Relaxed surfaces of IrO2 (P42/mnm)

Miller indices refer to the conventional cell with roughly a = 4.5 Å, c = 3.2 Å. A slab's termination, or an adsorbate's site, needn't be the most stable one. Unless it was free, the lattice is the bulk crystal's, which may come from another functional.

A (110) slab (10 Ir and 20 O atoms), relaxed in r2SCAN:
30
Lattice="3.162 0 0 0 6.3456 0 0 0 29.4395" pbc="T T F"
O 0 0 7.175
Ir 1.581 0 8.338
O 1.581 1.96 8.331
O 1.581 4.386 8.331
Ir 0 3.173 8.433
O 0 0 9.572
O 0 3.173 10.347
Ir 0 0 11.528
O 1.581 1.214 11.532
O 1.581 5.132 11.532
Ir 1.581 3.173 11.555
O 0 3.173 12.772
O 0 0 13.498
Ir 1.581 0 14.72
O 1.581 1.957 14.72
Ir 0 3.173 14.72
O 1.581 4.388 14.72
O 0 0 15.942
O 0 3.173 16.667
Ir 0 0 17.912
O 1.581 1.214 17.908
Ir 1.581 3.173 17.885
O 1.581 5.132 17.908
O 0 3.173 19.092
O 0 0 19.867
Ir 0 3.173 21.007
Ir 1.581 0 21.101
O 1.581 1.96 21.109
O 1.581 4.386 21.109
O 0 0 22.264

A (101) slab (10 Ir and 20 O atoms), relaxed in r2SCAN:
30
Lattice="4.487 0 0 0 5.4892 0 0 0 26.2544" pbc="T T F"
O 3.599 0.228 7.225
O 3.132 2.973 7.225
Ir 4.382 1.754 7.986
Ir 2.349 4.498 7.986
O 1.362 0.645 8.74
O 0.881 3.39 8.74
O 3.642 2.025 9.783
O 3.088 4.77 9.783
Ir 2.221 0.895 10.534
Ir 0.022 3.639 10.534
O 1.391 2.513 11.343
O 0.852 5.258 11.343
O 3.093 1.101 12.333
O 3.637 3.846 12.333
Ir 2.244 2.72 13.127
Ir 0 5.464 13.127
O 0.85 1.594 13.921
O 1.394 4.338 13.921
O 3.635 0.182 14.911
O 3.096 2.926 14.911
Ir 4.465 1.8 15.72
Ir 2.266 4.545 15.72
O 1.399 0.67 16.471
O 0.845 3.414 16.471
O 3.606 2.05 17.514
O 3.125 4.794 17.514
Ir 2.138 0.941 18.268
Ir 0.106 3.686 18.268
O 1.355 2.466 19.03
O 0.888 5.211 19.03

A (210) slab (24 Ir and 48 O atoms), relaxed in r2SCAN:
72
Lattice="6.324 0 0 0 10.0333 0 0 0 26.36" pbc="T T F"
O 1.581 1.096 7.394
O 4.743 1.147 7.476
Ir 1.581 9.233 7.638
O 0.004 5.351 8.059
O 3.158 5.351 8.059
Ir 3.195 2.088 8.165
Ir 6.291 2.088 8.165
O 0.059 8.549 8.299
O 3.103 8.549 8.299
O 1.581 3.188 8.612
O 4.743 3.203 8.655
Ir 1.581 5.025 9.181
Ir 4.743 5.048 9.189
O 1.581 6.861 9.833
O 4.743 6.881 9.782
O 0.009 1.317 9.949
O 3.153 1.317 9.949
Ir 3.168 8.026 10.165
Ir 6.318 8.026 10.165
O 0 4.672 10.354
O 3.162 4.672 10.354
O 4.743 9.185 10.532
O 1.581 9.171 10.589
Ir 1.581 1.015 11.147
Ir 4.743 1.014 11.142
O 1.581 2.878 11.759
O 4.743 2.873 11.77
O 3.172 7.39 12.026
O 6.314 7.39 12.026
Ir 0.001 4.017 12.188
Ir 3.161 4.017 12.188
O 3.164 0.657 12.32
O 6.322 0.657 12.32
O 1.581 5.162 12.597
O 4.743 5.157 12.6
Ir 1.581 7.03 13.17
Ir 4.743 7.017 13.19
O 1.581 8.889 13.76
O 4.743 8.884 13.763
O 0.002 3.356 14.04
O 3.16 3.356 14.04
Ir 3.163 10.029 14.172
Ir 6.323 10.029 14.172
O 0.01 6.657 14.334
O 3.152 6.657 14.334
O 1.581 1.14 14.59
O 4.743 1.136 14.601
Ir 1.581 2.999 15.218
Ir 4.743 2.999 15.213
O 1.581 4.861 15.828
O 4.743 4.876 15.771
O 0 9.374 16.006
O 3.162 9.374 16.006
Ir 0.006 6.02 16.195
Ir 3.156 6.02 16.195
O 3.171 2.697 16.411
O 6.315 2.697 16.411
O 4.743 7.185 16.527
O 1.581 7.166 16.578
Ir 1.581 8.999 17.171
Ir 4.743 9.022 17.179
O 1.581 0.811 17.705
O 4.743 0.826 17.748
O 3.221 5.498 18.061
O 6.265 5.498 18.061
Ir 0.033 1.925 18.195
Ir 3.129 1.925 18.195
O 3.166 8.696 18.301
O 6.32 8.696 18.301
Ir 4.743 4.814 18.722
O 1.581 2.866 18.884
O 4.743 2.918 18.966

A (310) slab (32 Ir and 64 O atoms), relaxed in r2SCAN:
96
Lattice="6.324 0 0 0 14.1892 0 0 0 25.6714" pbc="T T F"
Ir 0.007 5.996 7.517
O 0.004 9.101 7.507
O 3.164 9.129 7.517
O 1.568 6.871 7.602
O 4.765 6.866 7.624
O 1.568 0.584 7.7
Ir 1.58 12.862 7.672
O 4.746 0.613 7.811
O 3.118 12.145 8.241
O 0.039 12.153 8.251
Ir 1.598 8.555 8.534
Ir 4.732 8.558 8.533
Ir 3.193 1.448 8.617
Ir 6.289 1.464 8.615
O 6.32 4.569 8.786
O 3.161 4.692 8.917
O 1.596 2.484 9.204
O 4.728 2.492 9.257
O 1.581 10.256 9.485
O 4.743 10.265 9.458
O 3.162 7.996 9.639
O 0.002 8.011 9.651
Ir 1.614 4.242 10.01
Ir 4.709 4.263 10.025
Ir 3.171 11.348 10.006
Ir 6.317 11.34 10.008
O 3.152 0.43 10.267
O 0.007 0.458 10.276
O 1.579 12.411 10.601
O 4.745 12.426 10.561
O 1.581 6.036 10.81
O 4.741 6.044 10.812
O 0.001 3.773 11.109
O 3.159 3.795 11.155
Ir 0.001 7.114 11.382
Ir 3.16 7.114 11.381
Ir 1.579 14.183 11.42
Ir 4.742 14.183 11.416
O 3.169 10.459 11.749
O 6.316 10.459 11.751
O 1.579 8.185 11.955
O 4.743 8.183 11.956
O 1.582 1.772 12.246
O 4.74 1.766 12.255
O 3.162 13.67 12.539
O 6.321 13.668 12.54
Ir 6.323 2.845 12.819
Ir 1.58 9.941 12.828
Ir 4.742 9.924 12.843
Ir 3.161 2.83 12.852
O 0 6.195 13.133
O 3.159 6.197 13.132
O 1.578 3.91 13.416
O 4.744 3.904 13.425
O 1.581 11.681 13.715
O 4.741 11.68 13.716
O 0.007 9.406 13.922
O 3.154 9.406 13.92
Ir 1.58 5.682 14.255
Ir 4.741 5.682 14.251
Ir 3.163 12.751 14.289
Ir 6.322 12.75 14.29
O 6.321 1.88 14.516
O 3.163 1.903 14.562
O 1.579 13.821 14.859
O 4.743 13.829 14.862
O 1.583 7.439 15.111
O 4.741 7.454 15.07
O 3.169 5.218 15.395
O 6.314 5.246 15.405
Ir 1.547 1.412 15.647
Ir 4.776 1.434 15.661
Ir 0.009 8.517 15.665
Ir 3.155 8.525 15.663
O 0.001 11.869 16.033
O 3.164 11.854 16.021
O 1.581 9.6 16.213
O 4.743 9.609 16.186
O 1.566 3.183 16.415
O 4.758 3.192 16.467
O 6.323 0.984 16.754
O 3.158 1.106 16.885
Ir 0.031 4.228 17.054
Ir 3.127 4.212 17.056
Ir 1.57 11.307 17.138
Ir 4.76 11.31 17.137
O 3.201 7.712 17.421
O 6.28 7.72 17.43
O 1.584 5.062 17.86
O 4.73 5.091 17.971
Ir 4.742 7.003 18
O 1.603 12.999 18.048
O 4.73 12.994 18.069
O 0.002 10.736 18.155
O 3.166 10.764 18.164
Ir 3.169 13.869 18.154

A (110) slab (6 Ir and 12 O atoms), relaxed in r2SCAN:
18
Lattice="3.162 0 0 0 6.3456 0 0 0 23.0939" pbc="T T F"
O 0 0 7.182
Ir 1.581 0 8.344
O 1.581 1.961 8.321
O 1.581 4.385 8.321
Ir 0 3.173 8.418
O 0 0 9.583
O 0 3.173 10.329
Ir 0 0 11.547
O 1.581 1.214 11.547
Ir 1.581 3.173 11.547
O 1.581 5.131 11.547
O 0 3.173 12.765
O 0 0 13.511
Ir 1.581 0 14.75
Ir 0 3.173 14.676
O 1.581 1.961 14.773
O 1.581 4.385 14.773
O 0 0 15.912

A (110) slab with H added as an adsorbate (1 H, 12 Ir and 24 O atoms), relaxed in r2SCAN with the first 22 atoms held:
37
Lattice="6.324 0 0 0 6.3456 0 0 0 23.0939" pbc="T T F"
O 0 0 5.932
O 3.162 0 5.932
Ir 1.581 0 7.094
Ir 4.743 0 7.094
O 1.581 1.961 7.071
O 4.743 1.961 7.071
O 1.581 4.385 7.071
O 4.743 4.385 7.071
Ir 0 3.173 7.168
Ir 3.162 3.173 7.168
O 0 0 8.333
O 3.162 0 8.333
O 0 3.173 9.079
O 3.162 3.173 9.079
Ir 0 0 10.297
Ir 3.162 0 10.297
O 1.581 1.214 10.297
O 4.743 1.214 10.297
Ir 1.581 3.173 10.297
Ir 4.743 3.173 10.297
O 1.581 5.131 10.297
O 4.743 5.131 10.297
O 0 3.122 11.515
O 3.162 3.125 11.517
O 0 0.032 12.28
O 3.162 0.034 12.255
Ir 0 3.23 13.432
Ir 3.162 3.222 13.435
Ir 1.616 0.045 13.491
Ir 4.708 0.045 13.491
O 1.586 4.431 13.537
O 4.738 4.431 13.537
O 1.58 2.009 13.575
O 4.744 2.009 13.575
O 3.162 0.041 14.677
O 0 6.302 14.779
H 0 0.644 15.454

A (110) slab with H added as an adsorbate (1 H, 12 Ir and 24 O atoms), relaxed in r2SCAN with the first 22 atoms held:
37
Lattice="6.324 0 0 0 6.3456 0 0 0 23.0939" pbc="T T F"
O 0 0 5.932
O 3.162 0 5.932
Ir 1.581 0 7.094
Ir 4.743 0 7.094
O 1.581 1.961 7.071
O 4.743 1.961 7.071
O 1.581 4.385 7.071
O 4.743 4.385 7.071
Ir 0 3.173 7.168
Ir 3.162 3.173 7.168
O 0 0 8.333
O 3.162 0 8.333
O 0 3.173 9.079
O 3.162 3.173 9.079
Ir 0 0 10.297
Ir 3.162 0 10.297
O 1.581 1.214 10.297
O 4.743 1.214 10.297
Ir 1.581 3.173 10.297
Ir 4.743 3.173 10.297
O 1.581 5.131 10.297
O 4.743 5.131 10.297
O 0 3.173 11.514
O 3.162 3.173 11.515
O 0 0 12.279
O 3.162 0 12.26
Ir 0 3.173 13.43
Ir 3.162 3.173 13.432
Ir 1.622 0 13.492
Ir 4.702 0 13.492
O 1.585 1.962 13.555
O 4.739 1.962 13.555
O 1.585 4.384 13.555
O 4.739 4.383 13.555
O 0 0 14.727
O 3.162 0 14.686
H 0 0 15.685

A (110) slab with CH3 added as an adsorbate (1 C, 3 H, 12 Ir and 24 O atoms), relaxed in r2SCAN with the first 22 atoms held:
40
Lattice="6.324 0 0 0 6.3456 0 0 0 23.0939" pbc="T T F"
O 0 0 5.932
O 3.162 0 5.932
Ir 1.581 0 7.094
Ir 4.743 0 7.094
O 1.581 1.961 7.071
O 4.743 1.961 7.071
O 1.581 4.385 7.071
O 4.743 4.385 7.071
Ir 0 3.173 7.168
Ir 3.162 3.173 7.168
O 0 0 8.333
O 3.162 0 8.333
O 0 3.173 9.079
O 3.162 3.173 9.079
Ir 0 0 10.297
Ir 3.162 0 10.297
O 1.581 1.214 10.297
O 4.743 1.214 10.297
Ir 1.581 3.173 10.297
Ir 4.743 3.173 10.297
O 1.581 5.131 10.297
O 4.743 5.131 10.297
O 0 3.175 11.516
O 3.162 3.175 11.487
O -0.001 6.341 12.267
O 3.162 6.342 12.266
Ir -0.001 3.173 13.433
Ir 1.581 0.001 13.508
Ir 4.742 0.001 13.508
O 1.581 1.959 13.523
O 4.741 1.959 13.523
O 1.581 4.386 13.544
O 4.742 4.386 13.543
Ir 3.161 3.17 13.592
O 0 0.009 14.67
O 3.162 0.014 14.665
C 3.162 3.178 15.644
H 4.026 2.622 16.014
H 2.257 2.689 16.008
H 3.198 4.211 15.99

A (110) slab with CH3 added as an adsorbate (1 C, 3 H, 12 Ir and 24 O atoms), relaxed in r2SCAN with the first 22 atoms held:
40
Lattice="6.324 0 0 0 6.3456 0 0 0 23.0939" pbc="T T F"
O 0 0 5.932
O 3.162 0 5.932
Ir 1.581 0 7.094
Ir 4.743 0 7.094
O 1.581 1.961 7.071
O 4.743 1.961 7.071
O 1.581 4.385 7.071
O 4.743 4.385 7.071
Ir 0 3.173 7.168
Ir 3.162 3.173 7.168
O 0 0 8.333
O 3.162 0 8.333
O 0 3.173 9.079
O 3.162 3.173 9.079
Ir 0 0 10.297
Ir 3.162 0 10.297
O 1.581 1.214 10.297
O 4.743 1.214 10.297
Ir 1.581 3.173 10.297
Ir 4.743 3.173 10.297
O 1.581 5.131 10.297
O 4.743 5.131 10.297
O 0 3.085 11.515
O 3.162 3.095 11.515
O 0 0.037 12.279
O 3.162 0.04 12.258
Ir 3.162 3.244 13.43
Ir 0 3.25 13.433
Ir 1.615 0.067 13.492
Ir 4.709 0.067 13.492
O 1.586 4.451 13.543
O 4.738 4.451 13.543
O 1.583 2.028 13.561
O 4.741 2.028 13.561
O 3.162 0.065 14.686
O 0 6.336 14.764
H 0 1.782 15.834
C 0 0.695 15.993
H 0.897 0.42 16.549
H 5.427 0.42 16.549
